Relaxed structures: BaAu3Ge

In BaAu3Ge, one Ge atom in 6 was replaced by Al, As or Sb. All runs used one cell of 30 atoms, in which the atoms and the lattice relaxed.

BaAu3Ge (C2/m), relaxed in PBEsol:
{"group": "C2/m", "cell": {"a": 9.098, "b": 9.126, "c": 5.462, "beta": 90.06}, "sites": [["Au", "2c", 0, 0, 0.5], ["Au", "2d", 0, 0.5, 0.5], ["Au", "4f", 0.25, 0.25, 0.5], ["Au", "4i", 0.2499, 0.5, 0.818], ["Ba", "4g", 0, 0.2499, 0], ["Ge", "4i", 0.2499, 0.5, 0.2794]]}

Al substituting for Ge in BaAu3Ge (C2/m), 1 in 6, relaxed in PBEsol:
30
Lattice="-0.0261 -6.4706 -5.4324 -6.4706 -0.0261 -5.4324 6.4908 6.4908 -5.425" pbc="T T T"
Au -1.78 -1.779 -13.577
Ge 3.223 0 -12.383
Au -0.035 3.187 -11.844
Ba -0.011 -0.01 -10.927
Ba 3.236 3.223 -10.869
Ba -3.241 -3.218 -10.76
Au 3.217 -0.006 -9.878
Au -3.251 -0.029 -9.784
Ge -0.042 -3.264 -9.321
Ge 0.054 3.276 -9.331
Au -1.663 -4.886 -8.182
Au -4.83 -4.843 -8.175
Au 1.658 4.881 -8.184
Au -4.916 -1.694 -8.096
Au 1.615 -1.608 -8.136
Au -1.366 -1.371 -8.118
Au 1.469 1.468 -8.144
Au -1.607 1.616 -8.094
Au 4.812 1.589 -8.143
Al -3.284 -0.062 -7.047
Ge 3.231 0.009 -6.9
Au -0.03 -3.252 -6.435
Au 0.021 3.243 -6.418
Ba 3.238 3.237 -5.495
Ba 6.472 6.484 -5.436
Ba 0.03 0.007 -5.327
Au -3.248 -0.026 -4.557
Ge -0.094 -3.316 -3.926
Au -1.595 -1.582 -2.743
Au 1.877 1.883 -2.685

Al substituting for Ge in BaAu3Ge (C2/m), 1 in 6, relaxed in r2SCAN:
30
Lattice="-0.022 -6.5798 -5.4595 -6.5798 -0.022 -5.4595 6.5895 6.5895 -5.4445" pbc="T T T"
Au -1.772 -1.77 -13.647
Ge 3.272 -0.007 -12.486
Au -0.043 3.236 -11.863
Ba -0.019 -0.016 -10.969
Ba 3.287 3.273 -10.913
Ba -3.297 -3.266 -10.82
Au 3.254 -0.025 -9.961
Au -3.303 -0.024 -9.86
Ge -0.041 -3.32 -9.327
Ge 0.046 3.325 -9.329
Au -1.684 -4.963 -8.225
Au -4.896 -4.91 -8.214
Au 1.627 -1.652 -8.166
Au 1.531 1.529 -8.188
Au 4.872 1.593 -8.185
Au 1.679 4.958 -8.225
Au -4.991 -1.712 -8.111
Au -1.426 -1.431 -8.15
Au -1.642 1.637 -8.132
Al -3.333 -0.054 -7.13
Ge 3.264 -0.015 -6.979
Au -0.027 -3.306 -6.416
Au 0.004 3.283 -6.418
Ba 3.285 3.282 -5.509
Ba 6.574 6.588 -5.454
Ba 0.035 0.003 -5.361
Au -3.299 -0.02 -4.629
Ge -0.102 -3.381 -3.882
Au -1.609 -1.595 -2.755
Au 1.87 1.875 -2.69

Al substituting for Ge in BaAu3Ge (C2/m), 1 in 6, relaxed in HSE06:
30
Lattice="-0.0134 -6.6073 -5.4591 -6.6073 -0.0134 -5.4591 6.6076 6.6076 -5.4433" pbc="T T T"
Au -1.753 -1.747 -13.642
Ge 3.29 -0.007 -12.5
Au -0.038 3.259 -11.858
Ba -0.021 -0.014 -10.952
Ba -3.305 -3.279 -10.832
Au 3.269 -0.028 -9.961
Au -3.319 -0.023 -9.863
Ge -0.033 -3.33 -9.317
Ge 0.036 3.333 -9.307
Au -1.68 -4.976 -8.219
Au -4.926 -4.938 -8.208
Au 1.633 -1.664 -8.165
Au -1.461 -1.464 -8.159
Au 1.563 1.557 -8.183
Au 4.895 1.598 -8.181
Au 1.678 4.975 -8.216
Au -5.007 -1.71 -8.133
Au -1.656 1.641 -8.148
Al -3.345 -0.048 -7.128
Ge 3.275 -0.022 -6.997
Au -0.022 -3.319 -6.414
Au 0 3.297 -6.423
Ba -3.311 -3.322 -5.471
Ba 3.297 3.289 -5.493
Ba 0.032 0.005 -5.373
Au -3.31 -0.013 -4.61
Ge -0.088 -3.385 -3.864
Au -1.628 -1.616 -2.749
Au 1.846 1.849 -2.7
Ba -0.011 -0.001 -0.012

As substituting for Ge in BaAu3Ge (C2/m), 1 in 6, relaxed in PBEsol:
30
Lattice="0.0096 -6.3976 -5.5295 -6.3976 0.0096 -5.5295 6.3875 6.3875 -5.5288" pbc="T T T"
Ba 0.001 0.004 -16.574
Au -1.555 -1.559 -13.834
Au 1.591 1.615 -13.804
Ge 3.193 -0.011 -12.584
Au 0.012 3.215 -12.048
Ba -3.193 -3.203 -11.083
Ba 0.005 -0.004 -11.057
Ba 3.198 3.195 -11.045
Au -3.208 -0.004 -10.112
Au 3.204 0.001 -10.05
Ge 0.003 -3.201 -9.525
Ge -0.042 3.162 -9.519
Au -1.586 -4.789 -8.27
Au -4.779 -1.576 -8.334
Au -1.635 -1.618 -8.334
Au 1.602 -1.601 -8.31
Au -1.635 1.569 -8.334
Au 1.635 1.639 -8.304
Au 4.818 1.615 -8.296
Au 1.567 4.771 -8.258
Au 4.809 4.785 -8.275
Ge 3.204 0 -7.091
As -3.207 -0.004 -6.96
Au 0.013 -3.191 -6.542
Au -0.03 3.173 -6.531
Ba -0.009 0.001 -5.553
Ba 3.19 3.199 -5.527
Au -3.204 -0.001 -4.436
Ge 0.036 -3.168 -4.011
Au 1.576 1.559 -2.805

As substituting for Ge in BaAu3Ge (C2/m), 1 in 6, relaxed in r2SCAN:
30
Lattice="0.0125 -6.5009 -5.5607 -6.5009 0.0125 -5.5607 6.4873 6.4873 -5.5592" pbc="T T T"
Ba 0.001 0.004 -16.669
Au -1.574 -1.574 -13.916
Au 1.605 1.639 -13.876
Ge 3.247 -0.009 -12.7
Au 0.009 3.265 -12.08
Ba -3.243 -3.256 -11.148
Ba 0.007 -0.004 -11.114
Ba 3.248 3.245 -11.108
Au -3.263 -0.006 -10.209
Au 3.256 0 -10.137
Ge 0.005 -3.252 -9.537
Ge -0.053 3.204 -9.521
Au -4.853 -1.597 -8.396
Au -1.663 -1.639 -8.402
Au 1.628 -1.629 -8.356
Au -1.671 1.585 -8.391
Au 1.67 1.671 -8.355
Au -1.604 -4.861 -8.311
Au 4.897 1.64 -8.343
Au 1.586 4.843 -8.292
Au 4.883 4.849 -8.316
Ge 3.255 -0.002 -7.175
As -3.264 -0.007 -7.007
Au 0.013 -3.244 -6.553
Au -0.031 3.226 -6.538
Ba -0.012 0.001 -5.587
Ba 3.241 3.251 -5.554
Au -3.255 0.002 -4.461
Ge 0.042 -3.214 -3.996
Au 1.606 1.581 -2.841

As substituting for Ge in BaAu3Ge (C2/m), 1 in 6, relaxed in HSE06:
30
Lattice="0.0151 -6.5176 -5.5644 -6.5176 0.0151 -5.5644 6.5035 6.5035 -5.5654" pbc="T T T"
Ba 0.001 0.007 -16.679
Au -1.588 -1.59 -13.928
Au 1.615 1.645 -13.892
Ge 3.255 -0.011 -12.726
Au 0.012 3.278 -12.093
Ba -3.249 -3.262 -11.152
Ba 0.006 -0.002 -11.129
Ba 3.259 3.252 -11.115
Au -3.27 -0.004 -10.223
Au 3.265 -0.001 -10.147
Ge 0.007 -3.26 -9.527
Ge -0.055 3.212 -9.518
Au -4.858 -1.592 -8.391
Au -1.666 -1.638 -8.395
Au 1.636 -1.631 -8.366
Au -1.679 1.588 -8.392
Au 4.916 1.649 -8.352
Au 1.662 1.663 -8.363
Au -1.607 -4.874 -8.319
Au 1.588 4.854 -8.307
Au 4.896 4.866 -8.327
Ge 3.27 0.003 -7.202
As -3.27 -0.003 -7.027
Au 0.017 -3.249 -6.556
Au -0.03 3.236 -6.542
Ba -0.01 0.002 -5.588
Ba 3.249 3.257 -5.565
Au -3.265 0.001 -4.472
Ge 0.052 -3.215 -3.984
Au 1.613 1.586 -2.83

Sb substituting for Ge in BaAu3Ge (C2/m), 1 in 6, relaxed in PBEsol:
30
Lattice="0.011 -6.4436 -5.5376 -6.4436 0.011 -5.5376 6.4342 6.4342 -5.5394" pbc="T T T"
Au -1.642 -1.632 -13.854
Ge 3.242 0.015 -12.607
Au 0.003 3.23 -12.069
Ba -3.217 -3.191 -11.064
Ba 0.003 0.004 -11.117
Ba 6.413 -0.008 -11.03
Ba 3.22 3.185 -11.03
Au -3.219 0.008 -10.073
Au 3.205 -0.022 -10.065
Ge 0.016 -3.211 -9.617
Ge 0.021 3.249 -9.549
Au -4.892 -1.665 -8.383
Au -1.535 -1.649 -8.369
Au -1.572 1.655 -8.404
Au -4.815 -4.777 -8.268
Au -1.564 -4.792 -8.277
Au 1.606 -1.621 -8.315
Au 1.585 1.574 -8.317
Au 4.816 1.589 -8.288
Au 1.602 4.829 -8.267
Ge 3.212 -0.015 -7.076
Sb -3.235 -0.008 -7.024
Au -0.017 3.211 -6.584
Au 0.014 -3.213 -6.527
Ba 3.22 3.22 -5.58
Ba 0.026 -0.001 -5.526
Au -3.212 0.015 -4.363
Ge -0.036 -3.263 -4.015
Au 1.567 1.681 -2.831
Au -1.561 -1.599 -2.73

Sb substituting for Ge in BaAu3Ge (C2/m), 1 in 6, relaxed in r2SCAN:
30
Lattice="0.0127 -6.5475 -5.5659 -6.5475 0.0127 -5.5659 6.5356 6.5356 -5.5667" pbc="T T T"
Au -1.673 -1.659 -13.925
Ge 3.3 0.02 -12.714
Au 0.003 3.283 -12.098
Ba 0.003 0.005 -11.174
Ba -3.268 -3.243 -11.119
Ba 6.517 -0.011 -11.084
Ba 3.269 3.237 -11.084
Au -3.269 0.011 -10.155
Au 3.255 -0.025 -10.147
Ge 0.022 -3.259 -9.634
Ge 0.02 3.3 -9.551
Au -4.978 -1.698 -8.427
Au -1.553 -1.684 -8.408
Au 1.632 -1.648 -8.358
Au 1.609 1.595 -8.359
Au -1.595 1.685 -8.448
Au -4.896 -4.857 -8.308
Au -1.585 -4.865 -8.321
Au 4.89 1.61 -8.329
Au 1.63 4.91 -8.311
Ge 3.262 -0.019 -7.15
Sb -3.289 -0.009 -7.103
Au -0.014 3.266 -6.594
Au 0.011 -3.269 -6.526
Ba 0.024 -0.001 -5.553
Ba 3.272 3.27 -5.608
Au -3.262 0.018 -4.407
Ge -0.038 -3.318 -3.994
Au 1.583 1.714 -2.842
Au -1.589 -1.629 -2.743

Sb substituting for Ge in BaAu3Ge (C2/m), 1 in 6, relaxed in HSE06:
30
Lattice="0.0133 -6.5621 -5.5742 -6.5621 0.0133 -5.5742 6.5509 6.5509 -5.5765" pbc="T T T"
Au -1.673 -1.659 -13.948
Ge 3.31 0.023 -12.75
Au 0.008 3.296 -12.114
Ba 0.004 0.005 -11.194
Ba -3.274 -3.251 -11.138
Ba 6.532 -0.008 -11.103
Ba 3.279 3.244 -11.103
Au -3.278 0.009 -10.179
Au 3.263 -0.024 -10.165
Ge 0.022 -3.266 -9.633
Ge 0.015 3.303 -9.549
Au -1.606 1.681 -8.457
Au -4.983 -1.695 -8.432
Au -1.561 -1.682 -8.419
Au 1.636 -1.651 -8.374
Au 1.615 1.601 -8.374
Au -4.909 -4.87 -8.323
Au -1.587 -4.875 -8.337
Au 4.905 1.618 -8.342
Au 1.634 4.921 -8.326
Ge 3.269 -0.018 -7.18
Sb -3.297 -0.009 -7.116
Au -0.015 3.273 -6.604
Au 0.014 -3.274 -6.537
Ba 0.023 0.001 -5.564
Ba 3.279 3.278 -5.62
Au -3.272 0.016 -4.417
Ge -0.031 -3.319 -3.986
Au 1.593 1.713 -2.844
Au -1.595 -1.635 -2.748
